Relaxed crystal structures

Fe5CoP2 (C2), relaxed in r2SCAN:
{"group": "I2", "cell": {"a": 9.159, "b": 4.414, "c": 8.93, "beta": 89.79}, "sites": [["Fe", "4c", 0.1042, 0.2353, 0.0798], ["Fe", "4c", 0.9174, 0.757, 0.105], ["Co", "4c", 0.0324, 0.989, 0.358], ["Fe", "4c", 0.6412, 0.0098, 0.0327], ["Fe", "4c", 0.2187, 0.7594, 0.1704], ["Fe", "4c", 0.8304, 0.2433, 0.2172], ["P", "4c", 0.0453, 0.4925, 0.2951], ["P", "4c", 0.6996, 0.5064, 0.0452]]}

Fe5CoP3 (Amm2), relaxed in r2SCAN:
{"group": "Amm2", "cell": {"a": 3.412, "b": 9.948, "c": 5.77}, "sites": [["Co", "2a", 0, 0, 0.257], ["Fe", "4d", 0, 0.1298, 0.871], ["Fe", "2b", 0.5, 0, 0.5866], ["Fe", "4e", 0.5, 0.2962, 0.7085], ["P", "2b", 0.5, 0, -0.0055], ["P", "4d", 0, 0.3338, 0.0017]]}

Fe5CoP2 (P1), relaxed in r2SCAN:
{"group": "P1", "cell": {"a": 6.785, "b": 6.773, "c": 4.387, "alpha": 71.24, "beta": 70.47, "gamma": 83.85}, "sites": [["Fe", "1a", 0.976, 0.186, 0.157], ["Fe", "1a", 0.0321, 0.8126, 0.3221], ["Fe", "1a", 0.1871, 0.0281, 0.6837], ["Fe", "1a", 0.8168, 0.9654, 0.8781], ["Fe", "1a", 0.3337, 0.4003, 0.6409], ["Fe", "1a", 0.6764, 0.5982, 0.3697], ["Fe", "1a", 0.4042, 0.6696, 0.9762], ["Fe", "1a", 0.605, 0.3204, 0.0661], ["Co", "1a", 0.9506, 0.383, 0.5972], ["Fe", "1a", 0.0595, 0.6115, 0.9377], ["Co", "1a", 0.3908, 0.0537, 0.0379], ["Fe", "1a", 0.6199, 0.9456, 0.4676], ["P", "1a", 0.2482, 0.3365, 0.2176], ["P", "1a", 0.7638, 0.6475, 0.7978], ["P", "1a", 0.3466, 0.7611, 0.4595], ["P", "1a", 0.6643, 0.2409, 0.5748]]}

Fe3CoP2 (Pmc21), relaxed in r2SCAN:
{"group": "Pmc2_1", "cell": {"a": 3.431, "b": 6.507, "c": 5.886}, "sites": [["Co", "2a", 0, 0.8163, 0.861], ["Fe", "2b", 0.5, 0.6854, 0.1458], ["Fe", "2a", 0, 0.4142, 0.9776], ["Fe", "2b", 0.5, 0.094, 0.0338], ["P", "2a", 0, 0.8784, 0.2303], ["P", "2b", 0.5, 0.6257, 0.7734]]}

Fe10Co2P5 (C2/m), relaxed in r2SCAN:
{"group": "I2/m", "cell": {"a": 8.888, "b": 4.929, "c": 8.883, "beta": 89.72}, "sites": [["Fe", "8j", 0.186, 0.2459, 0.1218], ["Fe", "8j", 0.8744, 0.2452, 0.1826], ["Co", "4i", 0.0577, 0, 0.3614], ["Fe", "4i", 0.6399, 0, 0.0537], ["P", "4i", 0.4286, 0, 0.1948], ["P", "4i", 0.815, 0, 0.4248], ["P", "2a", 0, 0, 0]]}

Fe5CoP3 (Ama2), relaxed in r2SCAN:
{"group": "Ama2", "cell": {"a": 6.826, "b": 9.987, "c": 5.749}, "sites": [["Co", "4b", 0.25, 0.1294, 0.871], ["Fe", "4b", 0.25, 0.8716, 0.8716], ["Fe", "4b", 0.25, 0.0003, 0.26], ["Fe", "4a", 0, 0, 0.5906], ["Fe", "8c", -0.0015, 0.2935, 0.7051], ["P", "4a", 0, 0, 0.0032], ["P", "4b", 0.25, 0.3336, 0.0007], ["P", "4b", 0.25, 0.6676, -0.001]]}

Fe3CoP2 (P21/m), relaxed in r2SCAN:
{"group": "P2_1/m", "cell": {"a": 5.867, "b": 3.437, "c": 6.505, "beta": 89.74}, "sites": [["Co", "2e", 0.863, 0.25, 0.0663], ["Fe", "2e", 0.3524, 0.25, 0.4345], ["Fe", "2e", 0.9716, 0.25, 0.6626], ["Fe", "2e", 0.4662, 0.25, 0.8389], ["P", "2e", 0.2393, 0.25, 0.1213], ["P", "2e", 0.7211, 0.25, 0.3711]]}

Fe3CoP2 (Amm2), relaxed in r2SCAN:
{"group": "Amm2", "cell": {"a": 6.817, "b": 9.973, "c": 5.758}, "sites": [["Co", "2a", 0, 0, 0.258], ["Fe", "4d", 0, 0.13, 0.8681], ["Fe", "2b", 0.5, 0, 0.2546], ["Co", "4e", 0.5, 0.1296, 0.8684], ["Fe", "4c", 0.2522, 0, 0.5875], ["Fe", "8f", 0.2506, 0.2953, 0.702], ["P", "4c", 0.2494, 0, -0.003], ["P", "4d", 0, 0.3327, -0.0012], ["P", "4e", 0.5, 0.3344, -0.0036]]}
